Relaxed crystal structures

Pb3O4 (Pbam), relaxed in PBEsol:
{"group": "Pbam", "cell": {"a": 9.093, "b": 8.56, "c": 6.672}, "sites": [["Pb", "4f", 0, 0.5, 0.2492], ["Pb", "4g", 0.1535, 0.1564, 0], ["Pb", "4h", 0.1704, 0.8688, 0.5], ["O", "8i", 0.1728, 0.3285, 0.2487], ["O", "4g", 0.0903, 0.6421, 0], ["O", "4h", 0.1315, 0.5974, 0.5]]}

Pb3O4 (P-421c), relaxed in r2SCAN:
{"group": "P-42_1c", "cell": {"a": 13.669, "c": 5.687}, "sites": [["Pb", "8e", 0.3156, 0.2711, 0.2531], ["Pb", "8e", 0.1284, 0.9203, 0.7462], ["Pb", "8e", 0.3193, -0.0123, 0.2984], ["O", "8e", 0.4569, 0.2746, 0.092], ["O", "8e", 0.311, 0.4203, 0.3773], ["O", "8e", 0.3702, 0.2208, 0.5932], ["O", "8e", 0.2507, 0.3298, 0.9271]]}

Pb5O8 (C2/m), relaxed in r2SCAN:
{"group": "C2/m", "cell": {"a": 12.402, "b": 6.662, "c": 5.686, "beta": 110.68}, "sites": [["Pb", "2c", 0, 0, 0.5], ["Pb", "4g", 0, 0.2581, 0], ["Pb", "4i", 0.2026, 0.5, 0.6524], ["O", "8j", 0.1017, 0.2299, 0.3988], ["O", "4i", 0.096, 0, 0.9086], ["O", "4i", 0.1041, 0.5, 0.9406]]}

Pb12O17 (P1), relaxed in r2SCAN:
{"group": "P1", "cell": {"a": 9.34, "b": 8.276, "c": 6.68, "alpha": 90.56, "beta": 91.41, "gamma": 89.84}, "sites": [["Pb", "1a", 0, 0.5, 0.25], ["Pb", "1a", -0.0016, 0.4933, 0.7532], ["Pb", "1a", 0.5115, -0.0204, 0.2547], ["Pb", "1a", 0.4965, -0.0009, 0.7628], ["Pb", "1a", 0.1515, 0.141, 0.0204], ["Pb", "1a", 0.8428, 0.8469, 0.0085], ["Pb", "1a", 0.3306, 0.6279, -0.0107], ["Pb", "1a", 0.6662, 0.3382, 0.0275], ["Pb", "1a", 0.1992, 0.8622, 0.4814], ["Pb", "1a", 0.8372, 0.1065, 0.5249], ["Pb", "1a", 0.328, 0.364, 0.5078], ["Pb", "1a", 0.6746, 0.6082, 0.5008], ["O", "1a", 0.1856, 0.3484, 0.2372], ["O", "1a", 0.1739, 0.3321, 0.7521], ["O", "1a", 0.8234, 0.6652, 0.2505], ["O", "1a", 0.8245, 0.6563, 0.7563], ["O", "1a", 0.3494, 0.7885, 0.2624], ["O", "1a", 0.3103, 0.8347, 0.7583], ["O", "1a", 0.6966, 0.1336, 0.2465], ["O", "1a", 0.6492, 0.1871, 0.7531], ["O", "1a", 0.0871, 0.6446, 0.0046], ["O", "1a", 0.9131, 0.3471, 0.0018], ["O", "1a", 0.4068, 0.1258, 0.0254], ["O", "1a", 0.5873, 0.8423, -0.0047], ["O", "1a", 0.1196, 0.6158, 0.5064], ["O", "1a", 0.8849, 0.3853, 0.4916], ["O", "1a", 0.3686, 0.0837, 0.4935], ["O", "1a", 0.6197, 0.8837, 0.5205], ["O", "1a", 0.0497, -0.0062, 0.3342]]}

Pb2O3 (P2/m), relaxed in r2SCAN:
{"group": "P2/m", "cell": {"a": 8.323, "b": 6.702, "c": 9.059, "beta": 90.85}, "sites": [["Pb", "2i", 0, 0.249, 0], ["Pb", "2l", 0.5, 0.2484, 0.5], ["Pb", "2m", 0.1581, 0, 0.6678], ["Pb", "2m", 0.3464, 0, 0.1488], ["Pb", "2n", 0.1208, 0.5, 0.3387], ["Pb", "2n", 0.3885, 0.5, 0.842], ["O", "2j", 0.5, 0.2963, 0], ["O", "2m", 0.1568, 0, 0.9242], ["O", "2m", 0.3464, 0, 0.4304], ["O", "2n", 0.1328, 0.5, 0.8948], ["O", "2n", 0.3953, 0.5, 0.3696], ["O", "4o", 0.1455, 0.2423, 0.1898], ["O", "4o", 0.3385, 0.2576, 0.6869]]}

Pb12O17 (P2/m), relaxed in PBEsol:
{"group": "P2/m", "cell": {"a": 12.244, "b": 6.744, "c": 12.271, "beta": 83.23}, "sites": [["Pb", "4o", 0.2394, 0.2486, 0.7215], ["Pb", "4o", 0.2677, 0.2483, 0.2138], ["Pb", "2m", 0.9987, 0, 0.149], ["Pb", "2n", 0.8639, 0.5, 0.9883], ["Pb", "2m", 0.6525, 0, 0.0506], ["Pb", "2n", 1.007, 0.5, 0.3521], ["Pb", "2m", 0.5063, 0, 0.6644], ["Pb", "2n", 0.3651, 0.5, 0.444], ["Pb", "2m", 0.1618, 0, 0.4668], ["Pb", "2n", 0.4365, 0.5, 0.8697], ["O", "2i", 0, 0.2959, 0], ["O", "2m", 0.7916, 0, 0.1579], ["O", "2m", 0.1551, 0, 0.2551], ["O", "2n", 0.7679, 0.5, 0.1547], ["O", "2n", 0.1438, 0.5, 0.2057], ["O", "4o", 0.9319, 0.2402, 0.2808], ["O", "4o", 0.7463, 0.2607, 0.9589], ["O", "2m", 0.2839, 0, 0.6066], ["O", "2m", 0.6119, 0, 0.8116], ["O", "2n", 0.2489, 0.5, 0.608], ["O", "2n", 0.6199, 0.5, 0.7747], ["O", "4o", 0.4076, 0.2419, 0.7593], ["O", "4o", 0.2657, 0.2507, 0.3902]]}

Pb12O17 (P2/m), relaxed in r2SCAN:
{"group": "P2/m", "cell": {"a": 12.332, "b": 6.708, "c": 12.396, "beta": 85.28}, "sites": [["Pb", "4o", 0.2334, 0.2491, 0.7294], ["Pb", "4o", 0.2663, 0.2491, 0.2222], ["Pb", "2m", 1.0027, 0, 0.1472], ["Pb", "2n", 0.8638, 0.5, 0.9867], ["Pb", "2m", 0.659, 0, 0.0367], ["Pb", "2n", 0.0102, 0.5, 0.3507], ["Pb", "2m", 0.4943, 0, 0.6644], ["Pb", "2n", 0.3552, 0.5, 0.4628], ["Pb", "2m", 0.1596, 0, 0.4685], ["Pb", "2n", 0.447, 0.5, 0.8621], ["O", "2i", 0, 0.2979, 0], ["O", "2m", 0.7917, 0, 0.1521], ["O", "2m", 0.1556, 0, 0.2582], ["O", "2n", 0.7701, 0.5, 0.1483], ["O", "2n", 0.1447, 0.5, 0.2092], ["O", "4o", 0.9359, 0.2426, 0.2737], ["O", "4o", 0.7517, 0.2559, 0.9493], ["O", "2m", 0.2744, 0, 0.6158], ["O", "2m", 0.6153, 0, 0.8019], ["O", "2n", 0.2367, 0.5, 0.6157], ["O", "2n", 0.621, 0.5, 0.7677], ["O", "4o", 0.404, 0.2471, 0.756], ["O", "4o", 0.2611, 0.2536, 0.3966]]}

Pb12O17 (P-1), relaxed in r2SCAN:
{"group": "P-1", "cell": {"a": 7.641, "b": 17.146, "c": 7.861, "alpha": 91.59, "beta": 113.09, "gamma": 87.91}, "sites": [["Pb", "2i", 0.14, 0.0816, 0.1208], ["Pb", "2i", 0.0936, 0.4148, 0.1093], ["Pb", "2i", 0.074, 0.7489, 0.1287], ["Pb", "2i", 0.094, 0.0872, 0.5963], ["Pb", "2i", 0.0908, 0.4184, 0.6133], ["Pb", "2i", 0.07, 0.7483, 0.6331], ["Pb", "2i", 0.3976, 0.248, 0.8407], ["Pb", "2i", 0.3792, 0.5789, 0.8548], ["Pb", "2i", 0.3392, 0.9214, 0.8242], ["Pb", "2i", 0.4148, 0.2627, 0.3502], ["Pb", "2i", 0.3807, 0.5842, 0.3478], ["Pb", "2i", 0.385, 0.9075, 0.3946], ["O", "2i", -0.0114, 0.0235, 0.3222], ["O", "2i", 0.0708, 0.359, 0.3504], ["O", "2i", 0.0521, 0.6886, 0.3695], ["O", "2i", 0.0839, 0.1471, 0.8426], ["O", "2i", 0.0594, 0.4774, 0.8552], ["O", "2i", 0.046, 0.812, 0.8726], ["O", "2i", 0.2022, 0.1958, 0.5338], ["O", "2i", 0.1893, 0.529, 0.553], ["O", "2i", 0.1822, 0.8545, 0.5562], ["O", "2i", 0.2011, 0.3032, 0.0409], ["O", "2i", 0.1806, 0.637, 0.0561], ["O", "2i", 0.3686, 0.0341, 0.6903], ["O", "2i", 0.373, 0.3752, 0.7577], ["O", "2i", 0.3543, 0.7066, 0.7741], ["O", "2i", 0.4269, 0.1303, 0.3035], ["O", "2i", 0.3709, 0.457, 0.254], ["O", "2i", 0.3608, 0.7819, 0.285]]}

Pb12O17 (P2/m), relaxed in r2SCAN:
{"group": "P2/m", "cell": {"a": 8.371, "b": 6.682, "c": 18.35, "beta": 89.86}, "sites": [["Pb", "2j", 0.5, 0.2515, 0], ["Pb", "2l", 0.5, 0.2468, 0.5], ["Pb", "4o", -0.0003, 0.2485, 0.2448], ["Pb", "2m", 0.8424, 0, 0.0724], ["Pb", "2n", 0.8934, 0.5, 0.9214], ["Pb", "2m", 0.6526, 0, 0.8385], ["Pb", "2n", 0.6235, 0.5, 0.1697], ["Pb", "2m", 0.8515, 0, 0.583], ["Pb", "2n", 0.8725, 0.5, 0.4111], ["Pb", "2m", 0.6533, 0, 0.3242], ["Pb", "2n", 0.6248, 0.5, 0.6627], ["O", "2i", 0, 0.2959, 0], ["O", "2m", 0.6548, 0, 0.9624], ["O", "2m", 0.8533, 0, 0.2076], ["O", "2n", 0.6387, 0.5, 0.9505], ["O", "2n", 0.8971, 0.5, 0.1766], ["O", "4o", 0.6361, 0.2399, 0.0956], ["O", "4o", 0.8367, 0.2539, 0.8462], ["O", "2m", 0.6412, 0, 0.4528], ["O", "2m", 0.8543, 0, 0.71], ["O", "2n", 0.5992, 0.5, 0.4359], ["O", "2n", 0.8999, 0.5, 0.6935], ["O", "4o", 0.6761, 0.2506, 0.5854], ["O", "4o", 0.826, 0.2544, 0.332]]}
